Relaxed structures: Fm-3m MgO(100) on F-43m Li2AgSb(100)

5 cells of MgO(100) on 2 of Li2AgSb(100), with [031] along [001]; the film is strained by −0.5% and −0.5% in the plane and +0.5% along its normal. The learned potential PET-MAD placed the film on the substrate, for up to three pairs of terminations. DFT then relaxed up to 6 Å on each side of the interface, with the rest of the substrate held and the rest of the film rigid, and the same atoms of each slab alone.

The interface (14 Ag, 28 Li, 45 Mg, 45 O and 14 Sb atoms), relaxed in r2SCAN+rVV10:
146
Lattice="4.6549 4.6549 0 -4.6549 4.6549 0 0 0 56" pbc="T T F"
Li -2.327 2.336 7.307
Ag -0.003 4.668 7.846
Sb 0.046 2.131 8.606
Sb -0.046 7.2 8.61
Li 2.538 4.491 8.842
Li -2.543 4.822 8.849
Ag -2.326 2.329 10.265
Li 0.003 4.662 10.415
Li -0.001 0.008 10.521
Ag 2.326 2.331 10.468
Li -0.036 2.348 12.012
Sb -2.322 4.635 12.038
Sb 2.32 4.68 12.039
Li 0.044 6.968 12.012
Ag 0 0 13.652
Li -2.327 2.327 13.652
Li 2.327 2.327 13.652
Ag 0 4.655 13.652
Sb 0 2.327 15.298
Li -2.327 4.655 15.298
Li 2.327 4.655 15.298
Sb 0 6.982 15.298
Li 0 0 16.943
Ag -2.327 2.327 16.943
Ag 2.327 2.327 16.943
Li 0 4.655 16.943
Li 0 2.327 18.589
Sb -2.327 4.655 18.589
Sb 2.327 4.655 18.589
Li 0 6.982 18.589
Ag 0 0 20.235
Li -2.327 2.327 20.235
Li 2.327 2.327 20.235
Ag 0 4.655 20.235
Sb 0 2.327 21.881
Li -2.327 4.655 21.881
Li 2.327 4.655 21.881
Sb 0 6.982 21.881
Li 0 0 23.526
Ag -2.327 2.327 23.526
Ag 2.327 2.327 23.526
Li 0 4.655 23.526
Sb 2.256 4.674 25.116
Li 0.033 2.383 25.217
Sb -2.369 4.655 25.214
Li 0.053 6.973 25.157
Li 2.428 2.474 26.765
Ag 4.458 4.654 26.776
Li 2.353 6.867 26.807
Ag -0.024 4.729 26.89
Li -2.639 4.721 28.179
Sb 0.27 2.351 28.493
Sb -0.061 7.05 28.605
Ag 2.462 6.799 29.4
Li 2.408 3.732 29.681
Li -0.362 4.676 29.841
O 2.294 3.83 31.694
Mg 0.419 2.812 31.809
O -0.505 4.725 31.759
O -1.455 1.941 31.93
Mg -2.409 3.804 31.937
Mg 4.185 4.743 31.889
O -3.277 5.659 31.921
Mg 1.349 5.716 31.92
Mg -1.419 6.611 31.855
O 0.416 7.547 32.004
Mg -1.437 1.951 34.006
O 0.43 2.895 33.969
O -2.356 3.817 34.021
Mg 2.282 3.808 33.992
Mg -0.511 4.738 33.992
O 4.127 4.748 34.009
Mg -3.302 5.68 33.995
O 1.344 5.651 33.996
O -1.447 6.605 33.989
Mg 0.413 7.541 34.022
O -1.444 1.953 36.107
Mg 0.419 2.885 36.105
Mg -2.373 3.817 36.11
O 2.279 3.811 36.107
O -0.511 4.746 36.108
Mg 4.139 4.746 36.109
O -3.309 5.679 36.106
Mg 1.349 5.671 36.108
Mg -1.446 6.605 36.107
O 0.418 7.536 36.109
Mg -1.444 1.952 38.215
O 0.417 2.883 38.215
O -2.375 3.814 38.215
Mg 2.279 3.814 38.215
Mg -0.514 4.745 38.215
O 4.141 4.745 38.215
Mg -3.306 5.676 38.215
O 1.348 5.676 38.215
O -1.444 6.607 38.215
Mg 0.418 7.538 38.215
O -1.444 1.952 40.319
Mg 0.417 2.883 40.319
Mg -2.375 3.814 40.319
O 2.279 3.814 40.319
O -0.514 4.745 40.319
Mg 4.141 4.745 40.319
O -3.306 5.676 40.319
Mg 1.348 5.676 40.319
Mg -1.444 6.607 40.319
O 0.418 7.538 40.319
Mg -1.444 1.952 42.422
O 0.417 2.883 42.422
O -2.375 3.814 42.422
Mg 2.279 3.814 42.422
Mg -0.514 4.745 42.422
O 4.141 4.745 42.422
Mg -3.306 5.676 42.422
O 1.348 5.676 42.422
O -1.444 6.607 42.422
Mg 0.418 7.538 42.422
O -1.446 1.952 44.511
Mg 0.416 2.883 44.529
Mg -2.377 3.814 44.529
O 2.278 3.814 44.511
O -0.515 4.745 44.511
Mg 4.14 4.745 44.529
O -3.308 5.676 44.511
Mg 1.347 5.676 44.529
Mg -1.446 6.607 44.529
O 0.416 7.538 44.511
Mg -1.446 1.953 46.628
O 0.415 2.884 46.609
O -2.378 3.814 46.609
Mg 2.278 3.815 46.628
Mg -0.515 4.746 46.628
O 4.139 4.745 46.609
Mg -3.308 5.677 46.628
O 1.346 5.676 46.609
O -1.447 6.607 46.609
Mg 0.416 7.539 46.628
O -1.446 1.953 48.737
Mg 0.416 2.884 48.722
Mg -2.377 3.815 48.722
O 2.277 3.815 48.737
O -0.515 4.746 48.737
Mg 4.139 4.746 48.722
O -3.308 5.677 48.737
Mg 1.347 5.677 48.722
Mg -1.446 6.608 48.722
O 0.415 7.539 48.737

The strained slab of Fm-3m MgO(100) alone (45 Mg and 45 O atoms), relaxed in r2SCAN+rVV10:
90
Lattice="4.6549 4.6549 0 -4.6549 4.6549 0 0 0 30.24" pbc="T T F"
O -1.487 1.964 6.671
Mg 0.375 2.895 6.711
Mg -2.418 3.826 6.711
O 2.237 3.826 6.671
O -0.556 4.757 6.671
Mg 4.099 4.757 6.711
O -3.349 5.688 6.671
Mg 1.306 5.688 6.711
Mg -1.487 6.619 6.711
O 0.375 7.55 6.671
Mg -1.487 1.964 8.798
O 0.375 2.895 8.805
O -2.418 3.826 8.805
Mg 2.237 3.826 8.798
Mg -0.556 4.757 8.798
O 4.099 4.757 8.805
Mg -3.349 5.688 8.798
O 1.306 5.688 8.805
O -1.487 6.619 8.805
Mg 0.375 7.55 8.798
O -1.486 1.964 10.909
Mg 0.375 2.895 10.91
Mg -2.418 3.826 10.91
O 2.237 3.826 10.909
O -0.556 4.757 10.909
Mg 4.099 4.757 10.91
O -3.349 5.688 10.909
Mg 1.306 5.688 10.91
Mg -1.486 6.619 10.91
O 0.375 7.55 10.909
Mg -1.486 1.964 13.017
O 0.376 2.895 13.017
O -2.417 3.826 13.017
Mg 2.237 3.826 13.017
Mg -0.555 4.757 13.017
O 4.099 4.757 13.017
Mg -3.348 5.688 13.017
O 1.306 5.688 13.017
O -1.486 6.619 13.017
Mg 0.376 7.55 13.017
O -1.486 1.964 15.12
Mg 0.376 2.895 15.12
Mg -2.417 3.826 15.12
O 2.237 3.826 15.12
O -0.555 4.757 15.12
Mg 4.099 4.757 15.12
O -3.348 5.688 15.12
Mg 1.306 5.688 15.12
Mg -1.486 6.619 15.12
O 0.376 7.55 15.12
Mg -1.486 1.964 17.224
O 0.376 2.895 17.224
O -2.417 3.826 17.224
Mg 2.237 3.826 17.224
Mg -0.555 4.757 17.224
O 4.099 4.757 17.224
Mg -3.348 5.688 17.224
O 1.306 5.688 17.224
O -1.486 6.619 17.224
Mg 0.376 7.55 17.224
O -1.488 1.964 19.312
Mg 0.374 2.895 19.33
Mg -2.419 3.826 19.33
O 2.236 3.826 19.312
O -0.557 4.757 19.312
Mg 4.098 4.757 19.33
O -3.35 5.688 19.312
Mg 1.305 5.688 19.33
Mg -1.488 6.619 19.33
O 0.374 7.55 19.312
Mg -1.488 1.965 21.43
O 0.373 2.895 21.411
O -2.42 3.826 21.411
Mg 2.236 3.827 21.43
Mg -0.557 4.758 21.43
O 4.097 4.758 21.411
Mg -3.35 5.689 21.43
O 1.304 5.689 21.411
O -1.489 6.62 21.411
Mg 0.374 7.551 21.43
O -1.488 1.965 23.538
Mg 0.374 2.896 23.524
Mg -2.419 3.827 23.524
O 2.236 3.827 23.538
O -0.557 4.758 23.538
Mg 4.098 4.758 23.524
O -3.35 5.689 23.538
Mg 1.305 5.689 23.524
Mg -1.488 6.62 23.524
O 0.374 7.551 23.538
